Relaxed structures from a DFT study of the gas-phase protolysis Ni(CH2CHCH2)Cp + HCl → NiCpCl + CH3CHCH2

They can include metastable forms and fragments. Learned potentials proposed many of the starting structures.

The products' complex (8 C, 1 Cl, 11 H and 1 Ni atoms, singlet), relaxed in ωB97X-D3(BJ):
21
pbc="F F F"
Ni -0.686 -0.221 -0.285
C 1.616 1.703 -0.74
H 1.943 2.681 -1.132
H 1.886 1.66 0.326
C 0.133 1.56 -0.956
H -0.202 1.543 -1.998
C -0.823 1.788 0.017
H -1.861 1.983 -0.259
H -0.522 2.036 1.04
C 0.964 -1.54 0.203
H 1.944 -1.488 -0.269
C -0.141 -2.273 -0.239
H -0.193 -2.907 -1.123
C -1.251 -2.026 0.675
H -2.251 -2.443 0.564
C -0.818 -1.148 1.674
H -1.413 -0.746 2.493
C 0.513 -0.744 1.313
H 1.126 -0.034 1.869
Cl -2.143 -0.314 -1.891
H 2.18 0.93 -1.281
